Relaxed structures: P41212 SiO2(001) on C2/c PrNbO4(110)

4 cells of SiO2(001) on 3 of PrNbO4(110), with [110] along [1-12]; the film is strained by +2.9% and −2.6% in the plane and −0.5% along its normal. The learned potential PET-MAD placed the film on the substrate, for up to three pairs of terminations. DFT then relaxed up to 6 Å on each side of the interface, with the rest of the substrate held and the rest of the film rigid, and the same atoms of each slab alone.

The interface (24 Nb, 184 O, 24 Pr and 44 Si atoms), relaxed in r2SCAN+rVV10:
276
Lattice="2.7784 6.3138 0 -12.7917 6.3138 0 0 0 51.2" pbc="T T F"
O -11.367 6.344 6.668
O -6.177 6.344 6.668
O -0.987 6.344 6.668
Pr -7.73 4.464 6.985
Pr -2.539 4.464 6.985
Pr -10.141 10.778 6.985
O -1.673 2.287 7.3
O -9.275 8.601 7.3
O -4.085 8.601 7.3
O -4.202 2.909 7.616
O 0.988 2.909 7.616
O -6.613 9.223 7.616
Nb -10.411 7.237 7.942
Nb -5.221 7.237 7.942
Nb -0.031 7.237 7.942
O -9.078 5.902 8.251
O -3.888 5.902 8.251
O 1.302 5.902 8.251
O -6.558 4.452 8.902
O -1.368 4.452 8.902
O -8.969 10.766 8.902
Nb -5.342 3.012 9.116
Nb -0.151 3.012 9.116
Nb -7.753 9.325 9.116
O -11.49 7.394 9.529
O -6.3 7.394 9.529
O -1.11 7.394 9.529
O -1.242 1.767 10.053
O -8.844 8.081 10.053
O -3.654 8.081 10.053
O -4.188 3.74 10.371
O 1.002 3.74 10.371
O -6.6 10.054 10.371
Pr -7.988 5.818 10.466
Pr -2.798 5.818 10.466
Pr 2.392 5.818 10.466
Pr -2.976 2.137 11.771
O -6.766 4.179 11.835
O -1.576 4.179 11.835
Pr -10.577 8.451 11.771
Pr -5.387 8.451 11.771
O -9.177 10.493 11.835
O -9.653 6.174 12.257
O -4.463 6.174 12.257
O 0.727 6.174 12.257
O -12.248 6.847 12.581
O -7.058 6.847 12.581
O -1.868 6.847 12.581
Nb -5.571 4.852 13.078
Nb -0.381 4.852 13.078
Nb -7.982 11.166 13.078
O -4.376 3.46 13.328
O 0.814 3.46 13.328
O -6.788 9.774 13.328
O -1.759 2.107 13.877
O -9.361 8.421 13.877
O -4.17 8.421 13.877
Nb -0.564 0.715 14.127
Nb -8.166 7.029 14.127
Nb -2.976 7.029 14.127
O -6.679 5.034 14.624
O -1.489 5.034 14.624
O -9.09 11.348 14.624
O -9.274 5.707 14.948
O -4.084 5.707 14.948
O 1.106 5.707 14.948
Pr -3.159 3.43 15.434
O -12.161 7.702 15.37
O -6.971 7.702 15.37
O -1.781 7.702 15.37
Pr -10.761 9.744 15.434
Pr -5.571 9.744 15.434
Pr -10.944 6.075 16.707
Pr -5.754 6.075 16.707
Pr -0.564 6.075 16.707
O -1.942 1.803 16.77
O -9.544 8.116 16.77
O -4.354 8.116 16.77
O -4.83 3.798 17.192
O 0.36 3.798 17.192
O -7.241 10.112 17.192
O -7.425 4.471 17.516
O -2.235 4.471 17.516
O -9.836 10.784 17.516
Nb -0.747 2.476 18.014
Nb -8.349 8.79 18.014
Nb -3.159 8.79 18.014
O 0.447 1.084 18.263
O -7.154 7.398 18.263
O -1.964 7.397 18.263
O -9.727 6.045 18.813
O -4.537 6.045 18.813
O 0.653 6.045 18.813
Nb -8.533 4.653 19.062
Nb -3.342 4.653 19.062
Nb 1.848 4.653 19.062
O -1.855 2.658 19.56
O -9.457 8.972 19.56
O -4.267 8.972 19.56
O -4.45 3.331 19.884
O 0.74 3.331 19.884
O -6.862 9.645 19.884
O -7.296 5.298 20.313
O -2.212 5.315 20.341
Pr -11.18 7.388 20.344
O -9.786 11.631 20.332
Pr -0.747 7.365 20.358
Pr -5.891 7.364 20.455
Pr -0.939 3.711 21.622
O -10.04 5.733 21.619
O 0.411 5.731 21.646
Pr -8.559 9.978 21.624
Pr -6.03 3.68 21.727
O -0.229 1.408 21.86
O -2.654 7.575 21.866
O -7.657 7.713 22.034
O -2.812 2.308 22.404
O -4.929 5.848 22.363
O -10.278 8.425 22.473
Nb 1.727 6.33 22.828
Nb -8.798 6.409 22.801
O -4.828 8.566 22.927
O -7.644 4.946 23.142
Nb -3.315 6.447 23.197
O -9.922 11.221 23.216
O -2.302 4.916 23.339
O 0.325 3.76 23.667
O -7.397 10.168 23.724
O -4.846 3.605 24.025
Nb -3.469 2.357 24.136
Nb -11.212 8.802 24.085
O 0.696 6.659 24.311
Nb -5.908 9.271 24.295
O -1.801 7.261 24.395
O -9.541 6.66 24.452
O -12.218 7.341 24.452
Pr -6.152 5.49 24.972
O -6.563 7.789 25.038
O -3.943 6.38 25.169
Pr -8.602 11.595 25.253
O -9.822 9.43 25.356
Pr -0.797 5.067 25.454
O -2.201 2.728 25.601
O -7.915 4.096 25.727
O 0.686 3.259 26.343
Si -4.017 6.274 26.842
O -0.45 6.841 26.833
Si -10.584 9.581 26.822
Si -2.174 1.692 26.939
O -7.426 10.513 26.889
Si -8.701 4.587 27.141
O -5.385 5.526 27.115
O -2.754 5.291 27.294
O -10.237 11.117 27.291
O -0.742 1.006 27.368
O -8.575 6.204 27.408
O -3.926 7.767 27.461
O -9.884 8.502 27.798
O -2.493 2.749 28.121
O -5.027 10.154 28.235
Si 2.356 6.058 28.325
Si -8.81 7.443 28.441
Si -2.393 4.28 28.547
Si -4.138 8.871 28.628
O -0.873 4.632 28.931
O -7.36 8.005 28.879
O -5.423 2.99 29.044
O -11.755 6.272 28.951
O 1.34 5.75 29.54
O -3.319 4.434 29.842
O -9.501 7.037 29.857
O -4.961 8.325 29.908
Si -0.09 5.312 30.169
Si -6.555 8.39 30.244
Si -4.722 3.751 30.272
Si -11.047 6.851 30.279
O -5.579 5.033 30.696
O -0.871 6.615 30.713
O -11.816 8.199 30.727
O -7.189 9.808 30.731
O 0.046 4.234 31.375
O -4.543 2.681 31.473
O -11.103 5.8 31.492
O -6.631 7.351 31.475
Si 0.242 2.716 31.918
Si -6.154 5.872 31.918
Si -1.567 7.451 31.918
Si -7.963 10.608 31.918
O -1.146 2.014 32.337
O -7.542 5.171 32.337
O -2.955 6.749 32.337
O -9.351 9.906 32.337
O 1.185 2.697 33.228
O -5.211 5.854 33.228
O -0.624 7.433 33.228
O -7.019 10.59 33.228
Si -1.878 1.432 33.652
Si -8.274 4.589 33.652
Si -3.687 6.168 33.652
Si -10.083 9.325 33.652
O -2.936 4.816 34.118
O 1.651 6.395 34.118
O -9.332 7.973 34.118
O -4.745 9.552 34.118
O -1.9 2.498 34.864
O -8.296 5.655 34.864
O -3.709 7.233 34.864
O -10.105 10.39 34.864
Si -2.239 4.006 35.328
Si 2.348 5.585 35.328
Si -8.635 7.163 35.328
Si -4.048 8.742 35.328
O -5.437 3.128 35.748
O -0.85 4.706 35.748
O -11.833 6.285 35.748
O -7.246 7.863 35.748
O -3.181 4.022 36.639
O 1.406 5.6 36.639
O -9.577 7.179 36.639
O -4.99 8.757 36.639
Si -4.705 3.711 37.062
Si -0.118 5.29 37.062
Si -11.101 6.868 37.062
Si -6.514 8.447 37.062
O -5.454 5.064 37.528
O -0.867 6.643 37.528
O -11.85 8.221 37.528
O -7.263 9.8 37.528
O -4.685 2.646 38.275
O -0.098 4.225 38.275
O -11.081 5.803 38.275
O -6.494 7.382 38.275
Si 0.242 2.716 38.737
Si -6.154 5.872 38.737
Si -1.567 7.451 38.737
Si -7.963 10.608 38.737
O -1.146 2.014 39.156
O -7.542 5.171 39.156
O -2.955 6.749 39.156
O -9.351 9.906 39.156
O 1.175 2.704 40.058
O -5.22 5.86 40.058
O -0.633 7.439 40.058
O -7.029 10.596 40.058
Si -1.889 1.459 40.475
Si -8.285 4.616 40.475
Si -3.697 6.195 40.475
Si -10.093 9.351 40.475
O -2.967 4.844 40.973
O 1.62 6.422 40.973
O -9.363 8.001 40.973
O -4.775 9.579 40.973
O -1.907 2.533 41.679
O -8.303 5.69 41.679
O -3.716 7.268 41.679
O -10.112 10.425 41.679
Si -2.245 4.027 42.169
Si 2.342 5.605 42.169
Si -8.641 7.183 42.169
Si -4.054 8.762 42.169
O -5.434 3.152 42.567
O -0.846 4.731 42.567
O -11.829 6.309 42.567
O -7.242 7.888 42.567
O -3.218 4.047 43.465
O 1.369 5.626 43.465
O -9.614 7.204 43.465
O -5.027 8.783 43.465
Si -4.807 4.189 43.624
Si -0.22 5.768 43.624
Si -11.203 7.346 43.624
Si -6.616 8.925 43.624
O 0.827 2.043 44.447
O -5.569 5.2 44.447
O -0.982 6.779 44.447
O -7.378 9.936 44.447

The strained slab of P41212 SiO2(001) alone (88 O and 44 Si atoms), relaxed in r2SCAN+rVV10:
132
Lattice="2.7784 6.3138 0 -12.7917 6.3138 0 0 0 33.6" pbc="T T F"
O -3.194 7.034 7.265
O -9.604 10.194 7.267
Si -2.837 6.599 8.669
Si -9.236 9.758 8.668
O -2.77 5.008 9.13
O -1.228 7.094 9.143
O -9.163 8.167 9.126
O -7.626 10.256 9.135
O 1.411 6.386 9.306
O -4.988 9.545 9.307
Si -6.149 10.603 9.348
Si 0.249 7.443 9.35
O -2.075 2.568 9.761
O -8.473 5.727 9.761
O -3.721 7.236 9.945
O -10.114 10.391 9.95
Si -2.256 4.108 10.319
Si -8.652 7.268 10.318
Si 2.313 5.545 10.414
Si -4.084 8.703 10.412
O -5.513 3.204 10.76
O -11.908 6.36 10.76
O -0.804 4.564 10.867
O -7.199 7.723 10.866
O -3.214 4.048 11.622
O -9.61 7.208 11.62
O 1.406 5.579 11.764
O -4.989 8.735 11.764
Si -4.724 3.708 12.072
Si -11.119 6.866 12.072
Si -0.115 5.221 12.168
Si -6.511 8.378 12.168
O -5.458 5.048 12.594
O -0.88 6.586 12.587
O -11.855 8.204 12.594
O -7.275 9.743 12.587
O -4.668 2.597 13.257
O -11.062 5.754 13.257
O -0.108 4.204 13.41
O -6.504 7.361 13.409
Si 0.227 2.679 13.798
Si -6.169 5.836 13.798
Si -1.582 7.415 13.798
Si -7.977 10.572 13.798
O -1.161 1.978 14.216
O -7.557 5.135 14.216
O -2.97 6.713 14.216
O -9.366 9.87 14.216
O 1.171 2.661 15.107
O -5.225 5.818 15.107
O -0.638 7.397 15.107
O -7.034 10.554 15.107
Si -1.893 1.396 15.531
Si -8.289 4.553 15.531
Si -3.702 6.132 15.531
Si -10.098 9.289 15.531
O -2.951 4.78 15.998
O 1.636 6.359 15.998
O -9.347 7.937 15.998
O -4.76 9.515 15.998
O -1.915 2.462 16.743
O -8.311 5.619 16.743
O -3.724 7.197 16.743
O -10.12 10.354 16.743
Si -2.253 3.97 17.208
Si 2.334 5.549 17.208
Si -8.649 7.127 17.208
Si -4.062 8.706 17.208
O -5.452 3.092 17.628
O -0.865 4.67 17.628
O -11.848 6.249 17.628
O -7.261 7.827 17.628
O -3.196 3.986 18.519
O 1.392 5.564 18.519
O -9.591 7.143 18.519
O -5.004 8.721 18.519
Si -4.72 3.675 18.942
Si -0.133 5.254 18.942
Si -11.116 6.832 18.942
Si -6.529 8.411 18.942
O -5.468 5.028 19.407
O -0.881 6.607 19.407
O -11.864 8.185 19.407
O -7.277 9.764 19.407
O -4.7 2.61 20.154
O -0.113 4.189 20.154
O -11.096 5.767 20.154
O -6.508 7.346 20.154
Si 0.227 2.679 20.617
Si -6.169 5.836 20.617
Si -1.582 7.415 20.617
Si -7.977 10.572 20.617
O -1.161 1.978 21.035
O -7.557 5.135 21.035
O -2.97 6.713 21.035
O -9.366 9.87 21.035
O 1.161 2.667 21.937
O -5.235 5.824 21.937
O -0.648 7.403 21.937
O -7.044 10.56 21.937
Si -1.903 1.423 22.354
Si -8.299 4.58 22.354
Si -3.712 6.158 22.354
Si -10.108 9.315 22.354
O -2.981 4.808 22.852
O 1.606 6.386 22.852
O -9.377 7.965 22.852
O -4.79 9.543 22.852
O -1.922 2.497 23.558
O -8.318 5.654 23.558
O -3.731 7.232 23.558
O -10.127 10.389 23.558
Si -2.26 3.99 24.048
Si 2.327 5.569 24.048
Si -8.656 7.147 24.048
Si -4.069 8.726 24.048
O -5.448 3.116 24.447
O -0.861 4.695 24.447
O -11.844 6.273 24.447
O -7.257 7.852 24.447
O -3.232 4.011 25.345
O 1.355 5.59 25.345
O -9.628 7.168 25.345
O -5.041 8.747 25.345
Si -4.822 4.153 25.503
Si -0.235 5.731 25.503
Si -11.218 7.31 25.503
Si -6.63 8.888 25.503
O 0.812 2.007 26.327
O -5.584 5.164 26.327
O -0.997 6.743 26.327
O -7.392 9.9 26.327

The interface (24 Nb, 184 O, 24 Pr and 44 Si atoms), relaxed in r2SCAN+rVV10:
276
Lattice="2.7784 6.3138 0 -12.7917 6.3138 0 0 0 51.84" pbc="T T F"
O -11.367 6.344 6.632
O -6.177 6.344 6.632
O -0.987 6.344 6.632
Pr -7.73 4.464 6.95
Pr -2.539 4.464 6.95
Pr -10.141 10.778 6.95
O -1.673 2.287 7.264
O -9.275 8.601 7.264
O -4.085 8.601 7.264
O -4.202 2.909 7.58
O 0.988 2.909 7.58
O -6.613 9.223 7.58
Nb -10.411 7.237 7.907
Nb -5.221 7.237 7.907
Nb -0.031 7.237 7.907
O -9.078 5.902 8.215
O -3.888 5.902 8.215
O 1.302 5.902 8.215
O -6.558 4.452 8.867
O -1.368 4.452 8.867
O -8.969 10.766 8.867
Nb -5.342 3.012 9.08
Nb -0.151 3.012 9.08
Nb -7.753 9.325 9.08
O -11.49 7.394 9.493
O -6.3 7.394 9.493
O -1.11 7.394 9.493
O -1.242 1.767 10.017
O -8.844 8.081 10.017
O -3.654 8.081 10.017
O -4.188 3.74 10.336
O 1.002 3.74 10.336
O -6.6 10.054 10.336
Pr -7.988 5.818 10.431
Pr -2.798 5.818 10.431
Pr 2.392 5.818 10.431
Pr -2.976 2.137 11.736
Pr -10.577 8.451 11.736
Pr -5.387 8.451 11.736
O -6.766 4.179 11.799
O -1.576 4.179 11.799
O -9.177 10.493 11.799
O -9.653 6.174 12.222
O -4.463 6.174 12.222
O 0.727 6.174 12.222
O -12.248 6.847 12.545
O -7.058 6.847 12.545
O -1.868 6.847 12.545
Nb -5.571 4.852 13.043
Nb -0.381 4.852 13.043
Nb -7.982 11.166 13.043
O -4.376 3.46 13.292
O 0.814 3.46 13.292
O -6.788 9.774 13.292
O -1.759 2.107 13.842
O -9.361 8.421 13.842
O -4.17 8.421 13.842
Nb -0.564 0.715 14.091
Nb -8.166 7.029 14.091
Nb -2.976 7.029 14.091
O -6.679 5.034 14.589
O -1.489 5.034 14.589
O -9.09 11.348 14.589
O -9.274 5.707 14.913
O -4.084 5.707 14.913
O 1.106 5.707 14.913
O -12.161 7.702 15.335
O -6.971 7.702 15.335
O -1.781 7.702 15.335
Pr -3.159 3.43 15.398
Pr -10.761 9.744 15.398
Pr -5.571 9.744 15.398
O -1.942 1.803 16.735
Pr -10.944 6.075 16.671
Pr -5.754 6.075 16.671
Pr -0.564 6.075 16.671
O -9.544 8.116 16.735
O -4.354 8.116 16.735
O -4.83 3.798 17.157
O 0.36 3.798 17.157
O -7.241 10.112 17.157
O -7.425 4.471 17.481
O -2.235 4.471 17.481
O -9.836 10.784 17.481
Nb -0.747 2.476 17.978
Nb -8.349 8.79 17.978
Nb -3.159 8.79 17.978
O 0.447 1.084 18.228
O -7.154 7.398 18.228
O -1.964 7.397 18.228
O -9.727 6.045 18.777
O -4.537 6.045 18.777
O 0.653 6.045 18.777
Nb -8.533 4.653 19.027
Nb -3.342 4.653 19.027
Nb 1.848 4.653 19.027
O -1.855 2.658 19.524
O -9.457 8.972 19.524
O -4.267 8.972 19.524
O -4.45 3.331 19.848
O 0.74 3.331 19.848
O -6.862 9.645 19.848
O -7.335 5.344 20.259
O -2.215 5.316 20.332
Pr -0.741 7.336 20.287
O -9.756 11.627 20.284
Pr -11.111 7.368 20.37
Pr -5.963 7.415 20.39
Pr -0.939 3.589 21.599
Pr -6.123 3.796 21.591
O 0.399 5.593 21.586
O -9.919 5.704 21.691
Pr -8.489 9.978 21.655
O -2.545 7.798 21.829
O -4.832 5.879 21.924
O -7.835 7.668 21.97
O 0.053 1.277 22.231
O -2.573 1.931 22.378
O -5.275 8.861 22.387
O -10.315 8.556 22.507
Nb 1.596 6.239 22.844
Nb -3.323 6.497 22.884
Nb -8.813 6.424 22.975
O -2.402 4.863 23.142
O -9.853 11.293 23.166
O -7.504 5.121 23.377
O -4.965 3.64 23.748
O -0.085 3.338 23.785
Nb -3.626 2.301 23.934
O -7.18 10.121 23.91
Nb -11.429 8.432 24.052
Nb -5.733 8.961 24.194
O -4.35 7.274 24.255
O 0.711 6.227 24.427
O -10.066 6.727 24.381
O -1.801 7.085 24.394
O -6.816 7.592 24.718
Pr -5.762 5.495 24.984
Pr -1.197 4.887 25.15
O -2.54 2.824 25.235
O -10.754 9.588 25.214
Pr -8.852 11.033 25.267
O 0.339 0.859 25.506
O -4.586 9.908 25.796
O -3.458 5.417 26.006
O -8.597 9.127 26.506
Si 0.36 0.88 27.123
Si -6.775 3.548 27.311
O -5.225 4.18 27.34
Si -3.666 4.795 27.443
O -10.964 7.722 27.511
Si -9.417 8.302 27.572
O -9.807 11.882 27.591
O -2.402 3.788 27.76
O -3.981 8.342 27.822
O -0.878 1.632 27.885
O -8.575 6.946 27.933
O -7.627 4.523 28.293
O -3.511 5.898 28.638
Si -1.466 2.888 28.741
O -9.601 9.34 28.83
Si -7.827 5.989 28.963
Si -3.384 7.457 29.035
Si -9.581 10.937 28.951
O -0.125 3.66 29.226
O -6.365 6.586 29.341
O -1.898 8.001 29.382
O -8.113 11.382 29.428
O -2.378 2.591 30.052
O 2.068 4.884 30.073
O -8.64 5.916 30.364
O -4.229 7.703 30.382
Si 0.683 4.171 30.54
Si -3.9 2.424 30.614
Si -10.191 5.668 30.74
Si -5.744 7.247 30.681
O -4.628 3.811 31.092
O -0.163 5.416 31.1
O -6.556 8.577 31.077
O -10.994 6.995 31.15
O 0.812 3.002 31.674
O -5.702 6.169 31.877
O -1.06 7.771 31.899
O -7.472 10.931 31.954
Si -5.359 4.661 32.314
Si -0.772 6.24 32.314
Si -11.755 7.818 32.314
Si -7.168 9.397 32.314
O -0.352 0.803 32.733
O -6.747 3.96 32.733
O -2.16 5.538 32.733
O -8.556 8.695 32.733
O -4.416 4.643 33.623
O 0.171 6.222 33.623
O -10.812 7.8 33.623
O -6.224 9.379 33.623
Si -2.892 4.957 34.047
Si 1.695 6.535 34.047
Si -9.288 8.114 34.047
Si -4.701 9.692 34.047
O -2.142 3.605 34.514
O -8.537 6.762 34.514
O -3.95 8.341 34.514
O -10.346 11.498 34.514
O -1.106 1.287 35.259
O -7.501 4.444 35.259
O -2.914 6.022 35.259
O -9.31 9.179 35.259
Si -1.444 2.795 35.724
Si -7.84 5.952 35.724
Si -3.253 7.531 35.724
Si -9.649 10.688 35.724
O -0.055 3.495 36.144
O -6.451 6.652 36.144
O -1.864 8.231 36.144
O -8.26 11.388 36.144
O -2.386 2.811 37.035
O -8.782 5.968 37.035
O -4.195 7.546 37.035
O -10.591 10.703 37.035
Si -3.91 2.5 37.458
Si 0.677 4.079 37.458
Si -10.306 5.657 37.458
Si -5.719 7.236 37.458
O -4.659 3.853 37.923
O -0.072 5.432 37.923
O -11.055 7.01 37.923
O -6.468 8.589 37.923
O 0.697 3.014 38.671
O -5.699 6.171 38.671
O -1.112 7.749 38.671
O -7.508 10.906 38.671
Si -5.359 4.661 39.133
Si -0.772 6.24 39.133
Si -11.755 7.818 39.133
Si -7.168 9.397 39.133
O -0.352 0.803 39.551
O -6.747 3.96 39.551
O -2.16 5.538 39.551
O -8.556 8.695 39.551
O -4.43 4.672 40.456
O 0.157 6.25 40.456
O -10.826 7.829 40.456
O -6.239 9.407 40.456
Si -2.909 5.008 40.879
Si 1.678 6.586 40.879
Si -9.305 8.165 40.879
Si -4.718 9.743 40.879
O -2.184 3.68 41.425
O -8.58 6.837 41.425
O -3.993 8.415 41.425
O -10.389 11.572 41.425
O -1.1 1.379 42.047
O -7.496 4.536 42.047
O -2.909 6.114 42.047
O -9.305 9.271 42.047
Si -1.461 2.853 42.596
Si -7.857 6.01 42.596
Si -3.27 7.588 42.596
Si -9.666 10.745 42.596
O -0.108 3.62 43.039
O -6.503 6.777 43.039
O -1.916 8.356 43.039
O -8.312 11.513 43.039
O -2.394 2.683 43.909
O -8.789 5.84 43.909
O -4.202 7.419 43.909
O -10.598 10.576 43.909
Si 0.977 3.253 44.181
Si -5.419 6.41 44.181
Si -0.832 7.988 44.181
Si -7.228 11.145 44.181
O 0.894 2.091 45.139
O -5.502 5.248 45.139
O -0.915 6.826 45.139
O -7.311 9.983 45.139

The strained slab of P41212 SiO2(001) alone (88 O and 44 Si atoms), relaxed in r2SCAN+rVV10:
132
Lattice="2.7784 6.3138 0 -12.7917 6.3138 0 0 0 33.6" pbc="T T F"
O -3.157 5.596 7.209
O -9.545 8.765 7.215
Si -3.302 4.957 8.575
Si -9.697 8.118 8.576
O -4.868 4.281 8.877
O -11.263 7.437 8.87
O -2.316 3.713 9.061
O -8.713 6.873 9.061
Si 0.126 0.577 9.155
Si -6.272 3.735 9.157
O -3.794 8.502 9.177
O -10.187 11.658 9.176
O -1.106 1.459 9.567
O -7.505 4.617 9.565
O -3.214 5.941 9.924
O -9.617 9.095 9.93
Si -1.516 2.948 10.182
Si -7.913 6.106 10.182
Si -3.262 7.456 10.345
Si -9.659 10.613 10.347
O -0.085 3.557 10.638
O -6.482 6.714 10.638
O -1.828 8.063 10.777
O -8.224 11.219 10.777
O -2.367 2.764 11.553
O -8.764 5.921 11.552
O -4.24 7.659 11.621
O -10.636 10.821 11.622
Si -3.876 2.448 12.035
Si 0.645 4.079 11.983
Si -10.273 5.604 12.035
Si -5.751 7.235 11.983
O -4.674 3.791 12.476
O -0.131 5.401 12.471
O -11.071 6.947 12.476
O -6.525 8.558 12.472
O 0.687 2.96 13.154
O -5.71 6.117 13.154
O -1.064 7.744 13.284
O -7.46 10.9 13.284
Si -5.381 4.628 13.686
Si -0.793 6.206 13.686
Si -11.776 7.785 13.686
Si -7.189 9.363 13.686
O -0.373 0.769 14.105
O -6.769 3.926 14.105
O -2.182 5.505 14.105
O -8.578 8.662 14.105
O -4.437 4.61 14.996
O 0.15 6.188 14.996
O -10.833 7.767 14.996
O -6.246 9.345 14.996
Si -2.913 4.923 15.42
Si 1.674 6.502 15.42
Si -9.309 8.08 15.42
Si -4.722 9.659 15.42
O -2.163 3.572 15.886
O -8.559 6.729 15.886
O -3.972 8.307 15.886
O -10.367 11.464 15.886
O -1.127 1.254 16.632
O -7.523 4.41 16.632
O -2.936 5.989 16.632
O -9.332 9.146 16.632
Si -1.465 2.762 17.096
Si -7.861 5.919 17.096
Si -3.274 7.497 17.096
Si -9.67 10.654 17.096
O -0.077 3.462 17.516
O -6.473 6.619 17.516
O -1.886 8.197 17.516
O -8.281 11.354 17.516
O -2.407 2.777 18.407
O -8.803 5.934 18.407
O -4.216 7.513 18.407
O -10.612 10.67 18.407
Si -3.932 2.467 18.83
Si 0.656 4.045 18.83
Si -10.327 5.624 18.83
Si -5.74 7.202 18.83
O -4.68 3.82 19.296
O -0.093 5.398 19.296
O -11.076 6.977 19.296
O -6.489 8.555 19.296
O 0.676 2.98 20.043
O -5.72 6.137 20.043
O -1.133 7.715 20.043
O -7.529 10.872 20.043
Si -5.381 4.628 20.505
Si -0.793 6.206 20.505
Si -11.776 7.785 20.505
Si -7.189 9.363 20.505
O -0.373 0.769 20.924
O -6.769 3.926 20.924
O -2.182 5.505 20.924
O -8.578 8.662 20.924
O -4.451 4.638 21.828
O 0.136 6.217 21.828
O -10.847 7.795 21.828
O -6.26 9.374 21.828
Si -2.93 4.974 22.251
Si 1.657 6.553 22.251
Si -9.326 8.131 22.251
Si -4.739 9.71 22.251
O -2.205 3.647 22.797
O -8.601 6.803 22.797
O -4.014 8.382 22.797
O -10.41 11.539 22.797
O -1.122 1.345 23.419
O -7.518 4.502 23.419
O -2.93 6.081 23.419
O -9.326 9.238 23.419
Si -1.482 2.819 23.968
Si -7.878 5.976 23.968
Si -3.291 7.554 23.968
Si -9.687 10.711 23.968
O -0.129 3.587 24.411
O -6.525 6.744 24.411
O -1.938 8.322 24.411
O -8.333 11.479 24.411
O -2.415 2.65 25.281
O -8.811 5.807 25.281
O -4.223 7.385 25.281
O -10.619 10.542 25.281
Si 0.956 3.219 25.554
Si -5.44 6.376 25.554
Si -0.853 7.955 25.554
Si -7.249 11.112 25.554
O 0.873 2.057 26.512
O -5.523 5.214 26.512
O -0.936 6.793 26.512
O -7.332 9.95 26.512
